Relaxed surfaces of CaPb3Ru4O14 (R-3m)

Miller indices refer to the conventional cell with roughly a = 7.3 Å, c = 17.8 Å. A slab's termination, or an adsorbate's site, needn't be the most stable one. Unless it was free, the lattice is the bulk crystal's, which may come from another functional.

A (10-11) slab (4 Ca, 56 O, 12 Pb and 16 Ru atoms), relaxed in r2SCAN with the first 36 atoms held:
88
Lattice="7.2684 0 0 0 12.5773 0 0 0 25.4405" pbc="T T F"
Ca 3.595 2.089 10.925
Ru 7.259 2.089 10.925
Pb 1.826 5.21 10.913
Pb 5.46 5.256 10.936
Ru 3.624 8.377 10.925
Ca 7.229 8.377 10.925
Pb 1.826 11.545 10.936
Pb 5.46 11.499 10.913
O 3.666 4.155 11.664
O 0.032 10.444 11.664
O 1.457 1.237 11.954
O 5.87 1.247 12.001
O 7.261 3.75 11.978
O 2.235 7.536 12.001
O 5.091 7.526 11.954
O 3.626 10.038 11.978
O 5.804 5.43 13.44
O 2.17 11.718 13.44
O 3.627 1.667 13.492
O 1.421 5.445 13.473
O 7.261 7.956 13.492
O 5.055 11.733 13.473
Ru 1.807 1.033 13.896
Ru 5.441 1.033 13.883
Pb 3.632 4.178 13.89
Ru 7.261 4.178 13.89
Ru 1.807 7.322 13.883
Ru 5.441 7.322 13.896
Ru 3.627 10.466 13.89
Pb 7.266 10.466 13.89
O 7.261 0.399 14.287
O 1.421 2.91 14.306
O 5.804 2.925 14.339
O 3.627 6.688 14.287
O 2.17 9.214 14.339
O 5.055 9.199 14.306
O 1.304 1.278 7.57
O 5.822 1.259 7.63
O 2.188 7.547 7.63
O 4.938 7.567 7.57
O 7.233 3.656 7.664
Pb 0.021 6.272 7.681
O 3.598 9.945 7.664
Pb 3.655 12.561 7.681
O 3.608 2.597 8.043
Ru 1.755 3.084 8.014
O 7.242 8.886 8.043
Ru 5.389 9.373 8.014
Ru 7.26 0.033 8.055
Ru 5.471 3.092 8.075
Ru 3.626 6.322 8.055
Ru 1.837 9.381 8.075
O 2.18 5.009 8.16
O 5.815 11.297 8.16
O 4.993 4.97 8.311
O 1.359 11.259 8.311
O 3.613 0.122 9.832
O 7.247 6.411 9.832
O 0.018 0.384 9.908
O 1.49 2.925 9.898
O 5.776 2.944 9.93
O 3.653 6.673 9.908
O 2.141 9.233 9.93
O 5.124 9.213 9.898
O 2.193 0.798 15.741
O 5.827 7.087 15.741
O 5.103 0.869 15.756
O 7.213 4.594 15.768
O 1.469 7.157 15.756
O 3.579 10.883 15.768
O 3.855 4.171 16.264
O 0.221 10.459 16.264
Pb 5.363 2.888 16.792
Pb 1.728 9.176 16.792
Ca 0.084 0.046 16.862
Pb 1.699 3.215 16.925
Ca 3.719 6.335 16.862
Pb 5.333 9.504 16.925
Ru 7.245 6.26 16.974
Ru 3.61 12.549 16.974
O 7.05 2.157 17.644
O 3.416 8.446 17.644
O 1.466 5.502 17.727
O 5.1 11.791 17.727
O 3.706 1.671 17.79
O 0.072 7.96 17.79
O 5.871 5.559 17.877
O 2.237 11.848 17.878

A (11-20) slab (4 Ca, 56 O, 12 Pb and 16 Ru atoms, net moment 2.2 μB), relaxed in r2SCAN with the first 36 atoms held:
88
Lattice="7.2537 0 0 0.01 10.2819 0 0 0 29.5568" pbc="T T F"
Pb 0 0 12.541
Ca 3.627 0 12.504
O 5.483 1.823 12.536
O 1.823 4.39 12.535
Ru 0.005 5.141 12.533
Ru 3.632 5.141 12.536
O 5.441 5.892 12.535
O 1.781 8.458 12.536
O 1.833 1.263 12.575
O 5.431 9.019 12.575
O 4.021 3.865 13.964
O 6.908 3.852 14
O 0.356 6.43 14
O 3.242 6.417 13.964
Ru 5.438 2.567 14.35
Ru 1.826 7.715 14.35
Pb 1.793 2.583 14.368
Pb 5.471 7.699 14.368
O 6.9 1.283 14.713
O 0.364 8.999 14.713
O 4.022 1.308 14.778
O 3.242 8.974 14.778
Ca 0.005 5.141 16.138
Ru 0 0 16.17
Ru 3.627 0 16.167
O 1.809 0.751 16.169
O 5.403 3.318 16.17
O 1.799 3.878 16.209
Pb 3.632 5.141 16.175
O 5.465 6.404 16.209
O 1.861 6.964 16.17
O 5.455 9.531 16.169
O 3.978 1.289 17.634
O 6.864 1.276 17.598
O 0.4 9.006 17.598
O 3.286 8.993 17.634
O 3.624 10.271 7.284
O 1.948 4.004 8.713
O 5.256 6.228 8.729
Ru 3.622 0.002 8.964
O 1.751 0.663 9.015
O 5.569 3.314 8.97
O 1.793 6.864 8.993
O 5.506 9.636 9.015
Ru 7.25 0.01 9.13
Ca 7.222 5.118 9.086
Pb 3.52 5.24 9.1
O 3.954 1.396 10.181
O 3.306 8.894 10.187
O 0.33 8.977 10.416
O 6.934 1.288 10.452
Pb 1.845 2.596 10.608
Ru 5.474 2.63 10.645
Pb 5.431 7.691 10.618
Ru 1.787 7.668 10.674
O 3.979 3.911 11.014
O 6.921 3.866 11.124
O 0.339 6.428 11.125
O 3.282 6.418 11.074
Ru 5.44 2.571 17.946
Ru 1.801 7.704 17.956
Pb 1.836 2.538 18.072
Pb 5.449 7.713 18.076
O 3.993 3.898 18.263
O 3.266 6.414 18.334
O 0.42 6.384 18.353
O 6.827 3.787 18.483
Ca 3.707 10.228 19.588
O 5.379 1.693 19.815
O 1.815 4.357 19.837
Ru 3.648 5.091 19.756
Ru 7.251 5.145 19.783
O 1.901 8.506 19.815
Pb 7.248 0.09 19.876
O 5.445 5.941 19.858
O 2.059 1.3 20.174
O 5.373 8.957 20.483
O 4.15 3.807 20.978
O 0.369 6.507 21.131
O 3.289 6.392 21.266
O 6.864 3.928 21.365
Ru 1.89 7.556 21.425
Ru 5.61 2.549 21.467
O 7.08 1.413 21.76
Pb 1.831 2.769 21.778
Pb 5.503 7.317 21.864
O 4.637 2.096 22.784
O 1.597 8.482 22.803

A (10-14) slab (4 Ca, 56 O, 12 Pb and 16 Ru atoms, net moment 0.1 μB), relaxed in r2SCAN with the first 36 atoms held:
88
Lattice="7.2684 0 0 0 10.2819 0 0 0 29.5634" pbc="T T F"
O 2.17 6.406 11.883
O 5.055 6.398 11.919
O 1.457 8.975 11.877
O 5.87 8.956 11.921
O 7.261 0.732 13.346
O 3.666 1.244 13.323
Pb 1.826 2.539 13.318
O 3.626 4.37 13.336
O 7.261 6.945 13.3
Ru 1.807 7.688 13.346
Ru 5.441 7.696 13.336
Pb 5.46 2.563 13.364
O 0.032 3.858 13.359
O 3.627 8.439 13.382
O 2.235 6.428 14.761
O 5.091 6.409 14.805
O 1.421 8.986 14.764
O 5.804 8.978 14.8
Ru 3.624 5.12 15.155
Ca 7.229 5.12 15.155
Pb 3.632 10.261 15.155
Ru 7.261 10.261 15.155
O 1.421 1.254 15.545
O 5.804 1.261 15.509
O 2.235 3.812 15.548
O 5.091 3.83 15.504
O 3.627 1.8 16.927
O 0.032 6.381 16.95
Pb 5.46 7.676 16.945
Ru 5.441 2.544 16.973
Ru 1.807 2.551 16.963
O 7.261 3.294 17.009
O 3.626 5.869 16.973
Pb 1.826 7.701 16.991
O 3.666 8.996 16.986
O 7.261 9.508 16.963
O 6.786 9.388 6.819
O 3.199 6.264 7.121
Pb 3.746 0.372 7.7
Ca 0.038 4.619 7.931
Ru 7.239 0.131 8.102
O 2.139 3.708 8.126
Ru 3.565 4.882 8.072
O 1.472 1.172 8.217
O 5.868 1.395 8.21
O 5.155 3.944 8.173
O 0.073 6.417 9.069
O 3.812 9.258 9.332
O 3.643 1.831 9.55
Ru 1.806 2.52 9.726
O 3.68 5.813 9.719
O 0.022 9.48 9.713
Ru 5.456 2.572 9.757
O 7.267 3.285 9.764
Pb 1.885 7.651 9.759
Pb 5.497 7.655 9.828
O 2.198 3.825 11.137
O 1.487 1.248 11.173
O 5.848 1.304 11.16
O 5.032 3.797 11.192
Ca 3.619 10.265 11.423
Ru 3.634 5.089 11.546
Pb 0.027 5.153 11.522
Ru 7.267 10.275 11.548
O 1.491 1.314 18.413
O 5.782 1.292 18.403
O 2.125 3.824 18.4
O 5.116 3.845 18.383
Pb 7.259 5.048 18.811
Ca 3.634 0.038 18.855
Ru 7.263 0.08 18.862
Ru 3.633 5.021 18.856
O 2.121 6.238 19.27
O 1.5 9.127 19.258
O 5.129 6.185 19.356
O 5.758 9.195 19.37
O 7.26 7.064 20.121
O 3.629 8.355 20.216
Pb 1.813 2.537 20.376
Ru 1.818 7.688 20.406
Ru 5.444 7.686 20.422
O 0.103 0.888 20.524
O 3.541 4.206 20.513
O 3.416 1.332 20.714
Pb 5.403 2.54 20.651
O 0.249 3.83 20.708
O 1.785 7.642 22.067
O 5.464 7.634 22.084

A (0001) slab (4 Ca, 56 O, 12 Pb and 16 Ru atoms), relaxed in r2SCAN with the first 36 atoms held:
88
Lattice="7.2684 0 0 0 12.5889 0 0 0 25.4247" pbc="T T F"
O 7.261 2.61 11.063
O 5.87 5.048 11.094
O 1.457 5.088 11.069
O 3.627 8.904 11.063
O 2.235 11.342 11.094
O 5.091 11.383 11.069
Ru 3.624 0.049 11.526
Ca 7.229 0.049 11.526
Ru 1.807 3.191 11.528
Ru 5.441 3.202 11.524
Ca 3.595 6.344 11.526
Ru 7.259 6.344 11.526
Ru 1.807 9.497 11.524
Ru 5.441 9.485 11.528
O 2.235 1.345 11.959
O 5.091 1.305 11.984
O 3.627 3.783 11.99
O 1.457 7.599 11.984
O 5.87 7.64 11.959
O 7.261 10.078 11.99
O 1.421 3.434 13.434
O 7.261 5.908 13.445
O 5.055 9.728 13.434
O 3.626 12.203 13.445
O 5.804 3.407 13.46
O 2.17 9.702 13.46
O 0.032 0.046 13.721
O 3.666 6.34 13.721
Pb 1.826 1.101 14.514
Pb 5.46 1.107 14.463
Pb 3.632 4.251 14.489
Ru 7.261 4.251 14.489
Pb 1.826 7.402 14.463
Pb 5.46 7.395 14.514
Ru 3.627 10.545 14.489
Pb 7.266 10.545 14.489
O 5 1.395 7.515
O 1.366 7.689 7.515
O 3.568 3.835 7.627
O 7.202 10.129 7.627
O 2.184 1.345 7.67
O 0.305 4.457 7.674
O 5.818 7.64 7.67
O 3.939 10.751 7.674
Ru 3.669 2.161 8.453
Pb 7.22 2.221 8.465
Pb 5.606 5.408 8.478
Ru 0.035 8.456 8.453
Pb 3.586 8.516 8.465
Pb 1.972 11.702 8.478
Pb 1.94 5.113 8.676
Pb 5.574 11.408 8.676
O 7.141 0.016 9.264
O 3.507 6.31 9.264
O 3.679 0.473 9.649
O 2.164 3.038 9.643
O 0.045 6.767 9.649
O 5.799 9.332 9.643
O 5.03 2.94 9.672
O 1.395 9.234 9.672
O 3.701 2.153 15.458
O 7.244 2.562 15.525
O 1.47 5.097 15.519
O 5.798 5.106 15.537
O 0.067 8.448 15.458
O 3.61 8.856 15.525
O 2.164 11.401 15.537
O 5.105 11.391 15.519
O 5.863 0.868 17.199
O 3.635 4.73 17.177
O 2.229 7.163 17.199
O 0.001 11.024 17.177
O 1.447 0.909 17.269
O 5.081 7.203 17.269
Ru 7.259 2.226 17.395
Ru 1.756 5.285 17.38
Ru 5.495 5.275 17.405
Ru 3.625 8.521 17.395
Ru 1.861 11.569 17.405
Ru 5.39 11.579 17.38
Ca 3.611 2.162 17.6
Ca 7.245 8.457 17.6
O 1.45 3.439 17.838
O 5.084 9.734 17.838
O 5.865 3.438 17.878
O 7.264 5.881 17.874
O 2.231 9.732 17.878
O 3.63 12.175 17.874
